Relaxed structures: I4/mcm Pt3Ge(112) on P-4m2 Ga2AsP(100) [zincblende (110)]

1 cell of Pt3Ge(112) on 2 of Ga2AsP(100), with [11-1] along [001]; the film is strained by +0.2% and −0.4% in the plane and +0.6% along its normal. The learned potential PET-MAD placed the film on the substrate, for up to three pairs of terminations. DFT then relaxed up to 6 Å on each side of the interface, with the rest of the substrate held and the rest of the film rigid, and the same atoms of each slab alone.

The interface (12 As, 24 Ga, 10 Ge, 12 P and 30 Pt atoms), relaxed in r2SCAN+rVV10:
88
Lattice="0 5.5611 0 -7.8245 0 0 0 0 50.4" pbc="T T F"
As -3.912 0.17 6.781
As 0 0.17 6.781
Ga -5.869 4.547 7.516
Ga -1.956 4.547 7.516
Ga -7.818 1.435 8.903
Ga -3.906 1.435 8.903
P -5.863 2.784 9.05
P -1.951 2.784 9.05
As -7.821 0.038 10.942
As -3.908 0.038 10.942
Ga -5.864 4.15 11
Ga -1.952 4.15 11
Ga -3.912 1.439 12.928
Ga 0 1.439 12.928
P -5.868 2.781 12.928
P -1.956 2.781 12.928
As -3.912 0 14.884
As 0 0 14.884
Ga -5.868 4.122 14.884
Ga -1.956 4.122 14.884
Ga -3.912 1.439 16.84
Ga 0 1.439 16.84
P -5.868 2.781 16.84
P -1.956 2.781 16.84
As -3.912 0 18.796
As 0 0 18.796
Ga -5.868 4.122 18.796
Ga -1.956 4.122 18.796
Ga -3.912 1.439 20.752
Ga 0 1.439 20.752
P -5.868 2.781 20.752
P -1.956 2.781 20.752
As -3.912 0 22.708
As 0 0 22.708
Ga -5.868 4.122 22.708
Ga -1.956 4.122 22.708
P -5.864 2.731 24.61
Ga -3.882 1.418 24.687
Ga -0.038 1.44 24.681
P -1.971 2.788 24.66
Ga -5.848 4.185 26.432
As -0.029 5.497 26.615
As -3.88 0.043 26.69
Ga -1.992 4.038 26.672
P -5.471 3.161 28.456
P -1.997 2.627 28.614
Ga -0.285 1 28.755
Ga -4.031 1.29 28.875
Pt -5.487 4.839 30.026
Pt -6.545 2.211 30.218
Ge -0.842 3.427 30.586
Pt -0.199 0.122 31.07
Pt -4.114 1.159 31.436
Ge -4.088 3.582 31.495
Pt -1.695 2.075 32.504
Pt -2.253 4.775 32.618
Pt -5.98 4.71 32.786
Pt -6.595 1.878 32.863
Ge -4.156 0.398 33.918
Pt -4.099 2.828 33.912
Ge -0.377 0.625 34.172
Pt -0.233 3.752 34.285
Pt -2.03 1.942 35.486
Pt -5.626 4.742 35.539
Pt -2.651 4.74 35.478
Pt -6.197 1.972 35.575
Pt -0.212 0.09 36.693
Ge -0.189 3.21 36.798
Ge -4.127 3.437 37.021
Pt -4.114 0.995 37.124
Pt -6.537 1.884 38.321
Pt -1.696 1.921 38.3
Pt -5.954 4.675 38.303
Pt -2.28 4.692 38.32
Pt -4.098 2.822 39.498
Ge -4.025 0.372 39.608
Ge -0.336 0.689 39.976
Pt -0.207 3.811 40.009
Pt -6.208 1.837 40.955
Pt -5.566 4.642 40.998
Pt -2.121 2.045 41.239
Pt -2.706 4.758 41.455
Pt -0.414 0.332 42.474
Ge -0.526 3.47 42.518
Pt -4.194 1.13 42.706
Ge -4.278 3.494 42.91
Pt -6.588 2.216 43.543
Pt -6.052 4.951 43.633

The strained slab of I4/mcm Pt3Ge(112) alone (10 Ge and 30 Pt atoms), relaxed in r2SCAN+rVV10:
40
Lattice="0 5.5611 0 -7.8245 0 0 0 0 26.88" pbc="T T F"
Pt -6.014 1.53 6.829
Pt -5.548 4.365 6.861
Pt -3.642 0.559 7.532
Ge -0.014 3.02 7.474
Pt -0.155 5.389 7.584
Ge -3.864 2.933 7.829
Pt -1.587 1.728 8.882
Pt -2.231 4.412 9.032
Pt -6.598 1.953 9.405
Pt -6.06 4.757 9.459
Ge -4.013 0.361 10.087
Pt -4.202 2.801 10.325
Ge -0.284 0.547 10.731
Pt -0.351 3.658 10.87
Pt -2.134 1.824 11.924
Pt -2.75 4.664 11.911
Pt -6.218 1.935 12.092
Pt -5.653 4.724 12.088
Pt -0.257 0.021 13.194
Ge -0.234 3.141 13.299
Ge -4.172 3.367 13.523
Pt -4.159 0.925 13.625
Pt -6.582 1.815 14.822
Pt -1.741 1.851 14.801
Pt -5.999 4.606 14.804
Pt -2.325 4.622 14.821
Pt -4.144 2.753 15.999
Ge -4.07 0.303 16.109
Ge -0.382 0.62 16.477
Pt -0.252 3.741 16.51
Pt -6.253 1.768 17.456
Pt -5.611 4.572 17.5
Pt -2.166 1.975 17.741
Pt -2.751 4.688 17.956
Pt -0.459 0.263 18.976
Ge -0.571 3.401 19.019
Pt -4.239 1.06 19.207
Ge -4.323 3.424 19.412
Pt -6.634 2.146 20.044
Pt -6.097 4.882 20.135

The interface (12 As, 24 Ga, 10 Ge, 12 P and 30 Pt atoms), relaxed in r2SCAN+rVV10:
88
Lattice="0 5.5611 0 -7.8245 0 0 0 0 50.4" pbc="T T F"
As -3.912 0.17 6.838
As 0 0.17 6.838
Ga -5.869 4.547 7.574
Ga -1.956 4.547 7.574
Ga -7.818 1.435 8.96
Ga -3.906 1.435 8.96
P -5.863 2.784 9.107
P -1.951 2.784 9.107
As -7.821 0.038 11
As -3.908 0.038 11
Ga -5.864 4.15 11.058
Ga -1.952 4.15 11.058
Ga -3.912 1.439 12.985
Ga 0 1.439 12.985
P -5.868 2.781 12.985
P -1.956 2.781 12.985
As -3.912 0 14.941
As 0 0 14.941
Ga -5.868 4.122 14.941
Ga -1.956 4.122 14.941
Ga -3.912 1.439 16.897
Ga 0 1.439 16.897
P -5.868 2.781 16.897
P -1.956 2.781 16.897
As -3.912 0 18.854
As 0 0 18.854
Ga -5.868 4.122 18.854
Ga -1.956 4.122 18.854
Ga -3.912 1.439 20.81
Ga 0 1.439 20.81
P -5.868 2.781 20.81
P -1.956 2.781 20.81
As -3.912 0 22.766
As 0 0 22.766
Ga -5.868 4.122 22.766
Ga -1.956 4.122 22.766
P -1.956 2.728 24.627
Ga -3.943 1.434 24.744
Ga -7.777 1.451 24.726
P -5.852 2.822 24.786
Ga -1.957 4.185 26.429
As -3.901 0.033 26.746
As -7.804 5.548 26.659
Ga -5.843 4.133 26.813
P -1.931 2.789 28.257
Ga -0.063 1.381 28.642
Ga -3.57 1.252 28.856
P -6.235 2.987 28.907
Ge -1.555 4.175 30.085
Pt -5.389 1.511 30.432
Pt -0.072 0.524 30.957
Pt -7.26 3.426 31.003
Pt -2.97 0.287 31.076
Pt -3.352 3.074 31.385
Pt -5.329 4.977 32.237
Ge -1.445 1.822 32.546
Ge -5.281 1.761 32.893
Pt -1.376 4.309 32.864
Pt -7.404 0.564 33.888
Pt -3.224 0.589 33.929
Pt -6.849 3.344 33.883
Pt -3.838 3.42 34.076
Pt -1.401 2.362 35.13
Ge -1.399 4.79 35.354
Ge -5.409 4.62 35.492
Pt -5.33 1.498 35.598
Pt -7.753 0.608 36.796
Pt -2.912 0.572 36.775
Pt -7.17 3.378 36.777
Pt -3.496 3.362 36.794
Pt -5.34 5.244 37.974
Ge -5.317 2.124 38.079
Ge -1.431 1.898 38.303
Pt -1.421 4.323 38.485
Pt -7.422 0.571 39.63
Pt -3.252 0.583 39.616
Pt -6.784 3.325 39.657
Pt -3.873 3.341 39.671
Ge -5.336 5.148 40.632
Pt -1.417 2.389 40.7
Ge -1.411 4.87 41.115
Pt -5.326 1.893 41.571
Pt -7.712 0.773 42.447
Pt -2.937 0.768 42.439
Pt -7.425 3.559 42.42
Pt -3.229 3.559 42.424
Pt -5.325 5.047 42.969
Ge -1.413 2.374 43.577

The strained slab of I4/mcm Pt3Ge(112) alone (10 Ge and 30 Pt atoms), relaxed in r2SCAN+rVV10:
40
Lattice="0 5.5611 0 -7.8245 0 0 0 0 26.88" pbc="T T F"
Ge -1.408 4.417 6.702
Pt -5.321 1.724 7.279
Pt -7.716 0.471 7.816
Pt -2.927 0.471 7.811
Pt -7.413 3.232 7.838
Pt -3.228 3.232 7.838
Pt -5.321 4.893 8.62
Ge -1.411 1.942 9.135
Ge -5.322 1.621 9.611
Pt -1.41 4.432 9.624
Pt -7.364 0.603 10.612
Pt -3.283 0.599 10.601
Pt -6.784 3.418 10.553
Pt -3.856 3.414 10.558
Pt -1.416 2.368 11.702
Ge -5.315 4.665 12.108
Ge -1.384 4.758 12.11
Pt -5.319 1.566 12.23
Pt -2.9 0.64 13.406
Pt -7.741 0.676 13.428
Pt -7.158 3.447 13.409
Pt -3.485 3.43 13.426
Pt -5.329 5.312 14.606
Ge -5.306 2.192 14.711
Ge -1.419 1.966 14.934
Pt -1.409 4.391 15.117
Pt -3.24 0.651 16.248
Pt -7.411 0.639 16.262
Pt -6.772 3.393 16.289
Pt -3.861 3.409 16.303
Pt -1.406 2.457 17.332
Ge -5.325 5.216 17.264
Ge -1.4 4.938 17.747
Pt -5.315 1.961 18.203
Pt -7.7 0.841 19.079
Pt -2.926 0.836 19.071
Pt -7.413 3.627 19.052
Pt -3.218 3.628 19.056
Pt -5.314 5.115 19.601
Ge -1.402 2.442 20.209

The interface (12 As, 24 Ga, 10 Ge, 12 P and 30 Pt atoms), relaxed in r2SCAN+rVV10:
88
Lattice="0 5.5611 0 -7.8245 0 0 0 0 50.4" pbc="T T F"
P -5.868 2.947 6.883
P -1.956 2.947 6.883
Ga -3.914 1.808 7.424
Ga -0.001 1.808 7.424
Ga -5.863 4.116 8.951
Ga -1.951 4.116 8.951
As -7.82 5.553 8.994
As -3.908 5.553 8.994
Ga -7.823 1.444 10.965
Ga -3.91 1.444 10.965
P -5.867 2.796 10.951
P -1.955 2.796 10.951
As -3.912 0 12.912
As 0 0 12.912
Ga -5.868 4.122 12.912
Ga -1.956 4.122 12.912
Ga -3.912 1.439 14.868
Ga 0 1.439 14.868
P -5.868 2.781 14.868
P -1.956 2.781 14.868
As -3.912 0 16.825
As 0 0 16.825
Ga -5.868 4.122 16.825
Ga -1.956 4.122 16.825
Ga -3.912 1.439 18.781
Ga 0 1.439 18.781
P -5.868 2.781 18.781
P -1.956 2.781 18.781
As -3.912 0 20.737
As 0 0 20.737
Ga -5.868 4.122 20.737
Ga -1.956 4.122 20.737
Ga -3.912 1.439 22.693
Ga 0 1.439 22.693
P -5.868 2.781 22.693
P -1.956 2.781 22.693
Ga -5.837 4.132 24.646
Ga -1.99 4.132 24.646
As -0.002 5.526 24.584
As -3.914 0.036 24.74
Ga -0.003 1.534 26.407
P -5.863 2.804 26.596
P -1.966 2.804 26.597
Ga -3.915 1.472 26.755
As -0.003 5.477 28.168
Ga -5.965 3.994 28.685
Ga -1.864 3.993 28.686
As -3.917 1.232 29.345
Pt -3.916 3.626 29.969
Ge -0.003 1.242 30.131
Pt -5.553 0.313 30.923
Pt -2.28 0.314 30.922
Pt -6.366 3.017 30.978
Pt -1.465 3.016 30.978
Pt -3.918 2.098 32.396
Ge -3.912 4.497 32.44
Pt -0.006 1.026 32.615
Ge -0.004 4.195 32.578
Pt -5.437 0.233 33.865
Pt -2.397 0.236 33.873
Pt -6.034 3.015 33.881
Pt -1.798 3.014 33.875
Pt -0.011 4.875 35.097
Ge -7.814 1.751 35.2
Ge -3.916 1.508 35.391
Pt -3.918 3.969 35.511
Pt -5.758 0.289 36.691
Pt -2.084 0.272 36.707
Pt -1.499 3.043 36.688
Pt -6.34 3.079 36.709
Pt -3.928 2.154 37.887
Ge -3.905 4.596 37.992
Ge -0.018 4.369 38.216
Pt -0.008 1.233 38.398
Pt -6.01 3.042 39.543
Pt -1.84 3.054 39.53
Pt -5.371 0.235 39.57
Pt -2.461 0.252 39.584
Ge -3.924 2.058 40.545
Pt -0.005 4.86 40.614
Ge -7.824 1.78 41.028
Pt -3.914 4.364 41.485
Pt -6.012 0.469 42.333
Pt -1.817 0.47 42.337
Pt -6.3 3.244 42.361
Pt -1.525 3.239 42.352
Pt -3.913 1.957 42.882
Ge -0.001 4.845 43.49
